Relaxed structures: Fm-3m Ir(110) on C2/m Sc2Si2O7(110)

5 cells of Ir(110) on 2 of Sc2Si2O7(110), with [1-1-2] along [001]; the film is strained by −0.2% and −4.2% in the plane and +1.7% along its normal. The learned potential PET-MAD placed the film on the substrate, for up to three pairs of terminations. DFT then relaxed up to 6 Å on each side of the interface, with the rest of the substrate held and the rest of the film rigid, and the same atoms of each slab alone.

The strained slab of Fm-3m Ir(110) alone (Ir45), relaxed in r2SCAN+rVV10:
45
Lattice="4.681 0 0 -1.4331 10.609 0 0 0 24" pbc="T T F"
Ir 0.368 0.332 6.603
Ir 1.954 2.453 6.604
Ir 3.539 4.575 6.603
Ir 0.444 6.697 6.603
Ir 2.03 8.819 6.603
Ir 2.708 0.332 7.842
Ir 4.294 2.454 7.841
Ir 1.198 4.575 7.842
Ir 2.784 6.697 7.841
Ir -0.311 8.819 7.842
Ir 0.367 0.332 9.271
Ir 1.953 2.454 9.272
Ir 3.539 4.576 9.271
Ir 0.444 6.698 9.271
Ir 2.03 8.819 9.271
Ir 2.708 0.333 10.648
Ir 4.293 2.455 10.648
Ir 1.198 4.576 10.648
Ir 2.784 6.698 10.647
Ir -0.311 8.82 10.648
Ir 0.366 0.333 12.009
Ir 1.952 2.455 12.009
Ir 3.538 4.577 12.009
Ir 0.443 6.699 12.009
Ir 2.029 8.82 12.009
Ir 2.707 0.333 13.345
Ir 4.293 2.454 13.345
Ir 1.198 4.576 13.345
Ir 2.784 6.698 13.345
Ir -0.312 8.82 13.345
Ir 0.369 0.332 14.739
Ir 1.955 2.454 14.739
Ir 3.54 4.576 14.739
Ir 0.445 6.698 14.739
Ir 2.031 8.82 14.739
Ir 2.711 0.332 16.15
Ir 4.297 2.454 16.15
Ir 1.202 4.575 16.15
Ir 2.787 6.697 16.15
Ir -0.308 8.819 16.15
Ir 0.372 0.331 17.392
Ir 1.958 2.453 17.392
Ir 3.543 4.575 17.392
Ir 0.448 6.697 17.392
Ir 2.034 8.818 17.392
